Relaxed point defects in AlB2Ni2 (Cmmm)

Each is one defect in a periodic cell, named by the atoms that it adds and removes. Nearby atoms may have rearranged, and its site needn't be the most stable one. Unless it was free, the lattice is the bulk crystal's, which may come from another functional.

One interstitial H atom (Al9B18HNi18), relaxed in r2SCAN with the lattice free:
46
Lattice="0.0007 0 -8.5108 4.439 -5.4839 -5.6742 -4.439 -5.4839 5.6742" pbc="T T T"
Ni 2.971 -7.018 -9.903
Ni 2.971 -3.962 -9.903
B 0.014 -8.677 -8.478
B 1.487 -7.787 -8.505
Al 1.432 -5.49 -8.533
B 1.487 -3.193 -8.505
B 0.014 -2.303 -8.478
Ni 2.969 -7.122 -7.073
Ni 0.027 -7.027 -7.07
H 2.969 -5.49 -7.073
Ni 0.027 -3.952 -7.07
Ni 2.969 -3.857 -7.073
B 0.014 -8.674 -5.66
B -1.469 -7.805 -5.654
Al -1.469 -5.49 -5.654
B -1.469 -3.174 -5.654
B 0.014 -2.305 -5.66
B 1.491 -7.779 -5.648
Al 1.438 -5.49 -5.615
B 1.491 -3.2 -5.648
Ni -0.004 -7.06 -4.229
Ni -2.966 -7.027 -4.238
Ni 2.968 -7.018 -4.243
Ni -2.966 -3.952 -4.238
Ni 2.968 -3.962 -4.243
Ni -0.004 -3.92 -4.229
B 0.009 -8.684 -2.824
B -1.475 -7.782 -2.843
B 1.486 -7.789 -2.812
Al -4.371 -5.49 -2.775
Al -1.463 -5.49 -2.818
Al 1.478 -5.49 -2.816
B -1.475 -3.198 -2.843
B 1.486 -3.19 -2.812
B 0.009 -2.295 -2.824
Ni -2.937 -7.055 -1.389
Ni -0.003 -7.055 -1.409
Ni -2.937 -3.925 -1.389
Ni -0.003 -3.925 -1.409
B -1.465 -7.782 0.046
Al -4.417 -5.49 0.018
Al -1.476 -5.49 0.02
B -1.465 -3.198 0.046
Ni -2.935 -7.06 1.431
Ni -2.935 -3.92 1.431
Al -4.377 -5.49 2.817
